Relaxed structures: Pm-3m CuAu3(110) on Fd-3m ZnGa2O4(110)

2 cells of CuAu3(110) on 1 of ZnGa2O4(110), with [1-10] along [1-10]; the film is strained by +4.1% and +4.1% in the plane and −3.2% along its normal. The learned potential PET-MAD placed the film on the substrate, for up to three pairs of terminations. DFT then relaxed up to 6 Å on each side of the interface, with the rest of the substrate held and the rest of the film rigid, and the same atoms of each slab alone.

The interface (30 Au, 10 Cu, 28 Ga, 56 O and 14 Zn atoms), relaxed in r2SCAN+rVV10:
138
Lattice="5.8848 0 0 0 8.3223 0 0 0 48" pbc="T T F"
O 2.953 4.869 6.954
O 2.944 1.288 7.334
Ga 2.947 3.179 7.377
Zn 2.944 6.181 8.348
Ga 1.605 0.915 8.736
Ga 4.281 0.913 8.739
O 1.551 2.928 8.703
O 4.336 2.924 8.709
O 1.428 7.407 8.658
O 4.459 7.407 8.658
Zn 0 3.943 8.961
O 0.002 0.962 9.842
Ga 0.002 7.223 9.915
O 2.943 1.165 10.107
Ga 2.942 3.124 10.189
O 2.942 5.07 10.219
O 0.001 5.299 10.231
Zn 0 2.032 11.553
O 1.576 3.222 11.59
O 4.307 3.221 11.59
Ga 1.485 5.237 11.571
Ga 4.399 5.237 11.57
O 1.31 7.183 11.555
O 4.574 7.184 11.556
Zn 2.942 8.228 11.63
O 2.942 5.106 12.9
O 0 5.296 12.9
Ga 2.942 3.121 13.034
Ga 0 7.282 13.034
O 0 0.945 13.169
O 2.942 1.135 13.169
Ga 1.471 1.04 14.505
Ga 4.414 1.04 14.505
O 1.605 3.026 14.505
O 4.279 3.026 14.505
Zn 0 4.161 14.505
Zn 2.942 6.242 14.505
O 1.337 7.377 14.505
O 4.548 7.377 14.505
O 0 0.945 15.842
O 2.942 1.135 15.842
Ga 2.942 3.121 15.977
Ga 0 7.282 15.977
O 2.942 5.106 16.111
O 0 5.296 16.111
Zn 2.942 0 17.448
Zn 0 2.081 17.448
O 1.605 3.216 17.448
O 4.279 3.216 17.448
Ga 1.471 5.202 17.448
Ga 4.414 5.202 17.448
O 1.337 7.187 17.448
O 4.548 7.187 17.448
O 2.942 5.106 18.785
O 0 5.296 18.785
Ga 2.942 3.121 18.919
Ga 0 7.282 18.919
O 0 0.945 19.053
O 2.942 1.135 19.053
Ga 1.471 1.04 20.39
Ga 4.414 1.04 20.39
O 1.605 3.026 20.39
O 4.279 3.026 20.39
Zn 0 4.161 20.39
Zn 2.942 6.242 20.39
O 1.337 7.377 20.39
O 4.548 7.377 20.39
O 0 0.945 21.727
O 2.942 1.135 21.727
Ga 2.942 3.121 21.861
Ga 0 7.282 21.861
O 2.942 5.106 21.996
O 0 5.296 21.996
Zn 5.884 2.09 23.314
O 1.598 3.227 23.319
O 4.29 3.229 23.315
Ga 1.469 5.208 23.324
Ga 4.417 5.211 23.321
O 1.316 7.168 23.334
O 4.571 7.171 23.339
Zn 2.944 8.246 23.264
O 2.946 5.095 24.646
O 5.882 5.253 24.708
O 2.95 1.183 24.786
Ga 2.948 3.151 24.762
Ga 0.004 7.204 24.922
O 0.001 0.998 24.978
Ga 1.546 0.965 26.079
Ga 4.335 0.956 26.131
Zn 2.956 6.318 26.215
O 1.396 7.433 26.184
O 4.511 7.443 26.202
O 4.308 2.931 26.252
O 1.595 3.005 26.263
Zn 5.872 4.104 26.293
O 2.878 1.145 27.461
Ga 2.956 3.139 27.67
O 3.198 5.02 27.661
Au 5.271 5.154 28.725
Cu 1.912 5.542 28.943
Au 5.359 0.969 28.999
Cu 2.128 0.65 29.149
Au 0.996 3.121 29.829
Au 3.821 2.976 30.115
Au 3.712 7.172 30.142
Au 0.612 7.177 30.282
Au 2.241 5.078 31.538
Cu 5.13 5.077 31.515
Cu 5.1 0.927 31.633
Au 2.108 0.973 31.641
Au 0.625 3.069 32.793
Au 3.627 3.017 32.893
Au 3.663 7.18 32.898
Au 0.729 7.131 32.971
Cu 2.136 0.934 34.268
Au 5.079 0.934 34.268
Cu 2.136 5.095 34.268
Au 5.079 5.095 34.268
Au 0.665 3.015 35.637
Au 3.608 3.015 35.637
Au 0.665 7.176 35.637
Au 3.608 7.176 35.637
Au 2.136 0.933 37.024
Cu 5.078 0.934 37.025
Au 2.136 5.094 37.024
Cu 5.078 5.096 37.025
Au 0.642 3.012 38.331
Au 3.632 3.013 38.333
Au 0.642 7.173 38.331
Au 3.632 7.174 38.333
Cu 2.146 0.936 39.834
Au 5.086 0.933 39.819
Cu 2.146 5.097 39.834
Au 5.086 5.094 39.819
Au 0.766 3.017 41.022
Au 3.53 3.016 41.024
Au 0.766 7.178 41.022
Au 3.53 7.177 41.024

The strained slab of Pm-3m CuAu3(110) alone (30 Au and 10 Cu atoms), relaxed in r2SCAN+rVV10:
40
Lattice="5.8848 0 0 0 8.3223 0 0 0 25.6" pbc="T T F"
Cu 2.302 0.881 6.852
Au 4.994 0.881 6.854
Cu 2.054 5.042 6.862
Au 5.259 5.042 6.855
Au 0.781 2.863 7.739
Au 3.588 3.058 7.726
Au 3.588 7.027 7.724
Au 0.781 7.222 7.742
Au 2.22 0.891 9.38
Cu 5.218 0.892 9.396
Au 2.244 5.052 9.385
Cu 5.144 5.06 9.399
Au 0.739 2.996 10.607
Au 3.732 2.951 10.602
Au 0.741 7.114 10.609
Au 3.733 7.159 10.602
Cu 2.234 0.895 12.005
Au 5.176 0.895 12.005
Cu 2.234 5.056 12.005
Au 5.176 5.056 12.005
Au 0.763 2.975 13.373
Au 3.705 2.975 13.373
Au 0.763 7.136 13.373
Au 3.705 7.136 13.373
Au 2.234 0.893 14.761
Cu 5.176 0.895 14.761
Au 2.234 5.054 14.761
Cu 5.176 5.056 14.761
Au 0.74 2.972 16.068
Au 3.73 2.973 16.069
Au 0.74 7.134 16.068
Au 3.73 7.134 16.069
Cu 2.244 0.896 17.57
Au 5.184 0.893 17.555
Cu 2.244 5.057 17.57
Au 5.184 5.055 17.555
Au 0.863 2.977 18.759
Au 3.628 2.976 18.76
Au 0.863 7.138 18.759
Au 3.628 7.137 18.76

The interface (30 Au, 10 Cu, 28 Ga, 56 O and 14 Zn atoms), relaxed in r2SCAN+rVV10:
138
Lattice="5.8848 0 0 0 8.3223 0 0 0 48" pbc="T T F"
O 2.953 4.869 6.705
O 2.944 1.288 7.085
Ga 2.947 3.179 7.128
Zn 2.944 6.181 8.099
O 1.428 7.407 8.409
O 4.459 7.407 8.409
Ga 1.605 0.915 8.487
Ga 4.281 0.913 8.49
O 1.551 2.928 8.454
O 4.336 2.924 8.46
Zn 0 3.943 8.712
O 0.002 0.962 9.594
Ga 0.002 7.223 9.666
O 2.943 1.165 9.858
Ga 2.942 3.124 9.94
O 2.942 5.07 9.97
O 0.001 5.299 9.982
Zn 0 2.032 11.304
O 1.576 3.222 11.341
O 4.307 3.221 11.341
Ga 1.485 5.237 11.322
Ga 4.399 5.237 11.322
O 1.31 7.183 11.306
O 4.574 7.184 11.307
Zn 2.942 8.228 11.381
O 2.942 5.106 12.651
O 0 5.296 12.651
Ga 2.942 3.121 12.786
Ga 0 7.282 12.786
O 0 0.945 12.92
O 2.942 1.135 12.92
Ga 1.471 1.04 14.257
Ga 4.414 1.04 14.257
O 1.605 3.026 14.257
O 4.279 3.026 14.257
Zn 0 4.161 14.257
Zn 2.942 6.242 14.257
O 1.337 7.377 14.257
O 4.548 7.377 14.257
O 0 0.945 15.594
O 2.942 1.135 15.594
Ga 2.942 3.121 15.728
Ga 0 7.282 15.728
O 2.942 5.106 15.862
O 0 5.296 15.862
Zn 2.942 0 17.199
Zn 0 2.081 17.199
O 1.605 3.216 17.199
O 4.279 3.216 17.199
Ga 1.471 5.202 17.199
Ga 4.414 5.202 17.199
O 1.337 7.187 17.199
O 4.548 7.187 17.199
O 2.942 5.106 18.536
O 0 5.296 18.536
Ga 2.942 3.121 18.67
Ga 0 7.282 18.67
O 0 0.945 18.805
O 2.942 1.135 18.805
Ga 1.471 1.04 20.141
Ga 4.414 1.04 20.141
O 1.605 3.026 20.141
O 4.279 3.026 20.141
Zn 0 4.161 20.141
Zn 2.942 6.242 20.141
O 1.337 7.377 20.141
O 4.548 7.377 20.141
O 0 0.945 21.478
O 2.942 1.135 21.478
Ga 2.942 3.121 21.613
Ga 0 7.282 21.613
O 2.942 5.106 21.747
O 0 5.296 21.747
Zn 2.94 8.252 23.019
Zn 0.005 2.077 23.084
O 1.6 3.223 23.056
O 4.296 3.224 23.068
Ga 1.469 5.205 23.086
Ga 4.417 5.207 23.074
O 1.311 7.174 23.084
O 4.567 7.175 23.087
O 2.953 5.105 24.396
Ga 2.96 3.146 24.503
O 5.878 5.263 24.469
O 2.96 1.158 24.551
Ga 5.865 7.232 24.625
O 5.857 0.99 24.77
Ga 1.55 0.991 25.852
Ga 4.295 0.967 25.947
O 1.603 2.988 25.903
O 1.393 7.424 25.903
O 4.271 2.963 26.031
Zn 5.877 4.074 26.035
Zn 2.957 6.255 26.041
O 4.508 7.426 25.97
O 2.847 1.154 27.268
Ga 2.9 3.182 27.443
O 2.908 5.056 27.518
Au 0.192 7.32 27.952
Au 0.499 3.2 28.556
Cu 1.838 0.805 29.131
Cu 1.819 5.493 29.124
Au 4.723 5.252 29.311
Au 4.849 1.05 29.371
Au 2.955 3.063 30.062
Au 3.307 7.323 30.477
Au 0.41 7.25 30.613
Au 5.576 3.184 31.101
Au 1.969 5.139 31.834
Au 1.924 1.077 31.859
Cu 4.82 0.813 32.036
Cu 4.748 5.479 32.009
Au 3.635 3.123 33.13
Au 0.519 7.262 33.33
Au 3.364 7.3 33.334
Au 0.854 3.11 33.462
Cu 2.002 1.038 34.688
Au 4.945 1.038 34.688
Cu 2.002 5.199 34.688
Au 4.945 5.199 34.688
Au 0.531 3.119 36.057
Au 3.474 3.119 36.057
Au 0.531 7.28 36.057
Au 3.474 7.28 36.057
Au 2.067 1.037 37.401
Cu 4.862 1.037 37.4
Au 2.067 5.198 37.401
Cu 4.862 5.198 37.4
Au 0.422 3.115 38.672
Au 0.422 7.276 38.672
Au 3.365 3.117 39.064
Au 3.365 7.278 39.064
Cu 1.961 1.039 40.057
Au 4.993 1.035 40.078
Cu 1.961 5.2 40.057
Au 4.993 5.196 40.078
Au 0.888 3.119 41.267
Au 0.888 7.28 41.267

The strained slab of Pm-3m CuAu3(110) alone (30 Au and 10 Cu atoms), relaxed in r2SCAN+rVV10:
40
Lattice="5.8848 0 0 0 8.3223 0 0 0 26.88" pbc="T T F"
Au 0.816 3.123 6.92
Au 0.801 7.282 6.907
Au 4.961 1.041 8.042
Au 4.956 5.201 8.042
Cu 1.901 1.034 8.076
Cu 1.903 5.209 8.078
Au 3.302 3.12 8.966
Au 3.314 7.284 8.982
Au 0.372 3.122 9.52
Au 0.389 7.28 9.513
Au 2.134 1.041 10.704
Cu 4.938 1.033 10.727
Au 2.136 5.197 10.705
Cu 4.938 5.206 10.728
Au 3.636 3.118 11.943
Au 3.627 7.28 11.95
Au 0.689 3.117 12.134
Au 0.683 7.279 12.13
Cu 2.057 1.036 13.419
Au 4.999 1.036 13.419
Cu 2.057 5.198 13.419
Au 4.999 5.198 13.419
Au 0.586 3.117 14.788
Au 3.528 3.117 14.788
Au 0.586 7.278 14.788
Au 3.528 7.278 14.788
Au 2.122 1.036 16.132
Cu 4.917 1.035 16.13
Au 2.122 5.197 16.132
Cu 4.917 5.197 16.13
Au 0.476 3.113 17.403
Au 0.476 7.274 17.403
Au 3.419 3.115 17.795
Au 3.419 7.277 17.795
Cu 2.016 1.037 18.787
Au 5.047 1.034 18.808
Cu 2.016 5.198 18.787
Au 5.047 5.195 18.808
Au 0.942 3.118 19.997
Au 0.942 7.279 19.997

The interface (30 Au, 10 Cu, 28 Ga, 56 O and 14 Zn atoms), relaxed in r2SCAN+rVV10:
138
Lattice="5.8848 0 0 0 8.3223 0 0 0 48" pbc="T T F"
O 2.953 4.869 6.859
O 2.944 1.288 7.239
Ga 2.947 3.179 7.282
Zn 2.944 6.181 8.253
Ga 1.605 0.915 8.641
Ga 4.281 0.913 8.644
O 1.551 2.928 8.608
O 4.336 2.924 8.614
O 1.428 7.407 8.563
O 4.459 7.407 8.563
Zn 0 3.943 8.866
O 0.002 0.962 9.748
Ga 0.002 7.223 9.821
O 2.943 1.165 10.013
Ga 2.942 3.124 10.094
O 2.942 5.07 10.124
O 0.001 5.299 10.136
Zn 0 2.032 11.459
O 1.576 3.222 11.495
O 4.307 3.221 11.495
Ga 1.485 5.237 11.476
Ga 4.399 5.237 11.476
O 1.31 7.183 11.46
O 4.574 7.184 11.462
Zn 2.942 8.228 11.535
O 2.942 5.106 12.805
O 0 5.296 12.805
Ga 2.942 3.121 12.939
Ga 0 7.282 12.939
O 0 0.945 13.074
O 2.942 1.135 13.074
Ga 1.471 1.04 14.411
Ga 4.414 1.04 14.411
O 1.605 3.026 14.411
O 4.279 3.026 14.411
Zn 0 4.161 14.411
Zn 2.942 6.242 14.411
O 1.337 7.377 14.411
O 4.548 7.377 14.411
O 0 0.945 15.748
O 2.942 1.135 15.748
Ga 2.942 3.121 15.882
Ga 0 7.282 15.882
O 2.942 5.106 16.016
O 0 5.296 16.016
Zn 2.942 0 17.353
Zn 0 2.081 17.353
O 1.605 3.216 17.353
O 4.279 3.216 17.353
Ga 1.471 5.202 17.353
Ga 4.414 5.202 17.353
O 1.337 7.187 17.353
O 4.548 7.187 17.353
O 2.942 5.106 18.69
O 0 5.296 18.69
Ga 2.942 3.121 18.824
Ga 0 7.282 18.824
O 0 0.945 18.959
O 2.942 1.135 18.959
Ga 1.471 1.04 20.296
Ga 4.414 1.04 20.296
O 1.605 3.026 20.296
O 4.279 3.026 20.296
Zn 0 4.161 20.296
Zn 2.942 6.242 20.296
O 1.337 7.377 20.296
O 4.548 7.377 20.296
O 0 0.945 21.632
O 2.942 1.135 21.632
Ga 2.942 3.121 21.767
Ga 0 7.282 21.767
O 2.942 5.106 21.901
O 0 5.296 21.901
Zn 0.005 2.078 23.233
O 1.597 3.232 23.225
O 4.293 3.232 23.233
Ga 1.472 5.221 23.224
Ga 4.413 5.223 23.223
O 1.317 7.184 23.24
O 4.57 7.185 23.236
Zn 2.944 8.271 23.201
O 2.944 5.104 24.544
O 0.001 5.281 24.591
O 2.95 1.2 24.724
Ga 2.945 3.157 24.684
Ga 5.883 7.241 24.829
O 0.008 1.037 24.935
Zn 5.878 4.009 26.015
Ga 1.569 0.96 26.076
Ga 4.337 0.984 26.075
Zn 2.933 6.319 26.122
O 1.378 7.441 26.102
O 4.484 7.449 26.079
O 1.604 3.007 26.164
O 4.284 3.005 26.222
O 2.94 1.171 27.423
Ga 2.901 3.185 27.649
O 2.97 5.08 27.611
Au 4.646 0.6 28.945
Au 1.295 5.605 29.01
Au 4.531 5.951 29.01
Au 0.998 1.986 29.115
Au 3.016 3.424 30.283
Cu 5.65 3.781 30.375
Cu 0.127 7.504 30.511
Au 2.776 7.621 30.516
Au 4.441 1.394 31.649
Au 1.474 1.391 31.765
Au 1.407 5.471 31.766
Au 4.3 5.535 31.758
Au 5.819 3.449 33.106
Cu 2.897 3.458 33.069
Au 5.785 7.642 33.15
Cu 2.911 7.692 33.151
Au 1.389 1.403 34.464
Au 4.331 1.403 34.464
Au 1.389 5.565 34.464
Au 4.331 5.565 34.464
Au 2.86 3.484 35.833
Cu 5.802 3.484 35.833
Au 2.86 7.645 35.833
Cu 5.802 7.645 35.833
Au 1.413 1.403 37.233
Au 4.311 1.402 37.235
Au 1.413 5.564 37.233
Au 4.311 5.564 37.235
Au 5.806 3.482 38.443
Au 5.806 7.644 38.443
Cu 2.857 3.482 38.452
Cu 2.857 7.644 38.452
Au 1.328 1.403 40.12
Au 4.407 1.402 40.121
Au 1.328 5.564 40.12
Au 4.407 5.564 40.121
Au 2.867 3.483 41.008
Cu 5.811 3.484 40.977
Au 2.867 7.644 41.008
Cu 5.811 7.645 40.977

The strained slab of Pm-3m CuAu3(110) alone (30 Au and 10 Cu atoms), relaxed in r2SCAN+rVV10:
40
Lattice="5.8848 0 0 0 8.3223 0 0 0 25.6" pbc="T T F"
Au 1.361 1.496 6.838
Au 4.48 1.496 6.837
Au 1.361 5.657 6.838
Au 4.48 5.657 6.837
Au 2.919 3.575 8.043
Cu 5.86 3.577 8.026
Au 2.919 7.736 8.043
Cu 5.86 7.738 8.026
Au 1.471 1.494 9.526
Au 4.367 1.494 9.527
Au 1.471 5.656 9.526
Au 4.367 5.655 9.527
Cu 2.917 3.576 10.843
Au 5.861 3.576 10.836
Cu 2.917 7.738 10.843
Au 5.861 7.738 10.836
Au 1.446 1.497 12.219
Au 4.388 1.497 12.219
Au 1.446 5.658 12.219
Au 4.388 5.658 12.219
Au 2.917 3.578 13.587
Cu 5.859 3.578 13.587
Au 2.917 7.739 13.587
Cu 5.859 7.739 13.587
Au 1.47 1.496 14.988
Au 4.368 1.496 14.99
Au 1.47 5.657 14.988
Au 4.368 5.657 14.99
Cu 2.914 3.576 16.207
Au 5.863 3.576 16.198
Cu 2.914 7.737 16.207
Au 5.863 7.737 16.198
Au 1.385 1.497 17.874
Au 4.464 1.496 17.875
Au 1.385 5.658 17.874
Au 4.464 5.657 17.875
Cu 5.868 3.578 18.731
Cu 5.868 7.739 18.731
Au 2.924 3.577 18.763
Au 2.924 7.738 18.763
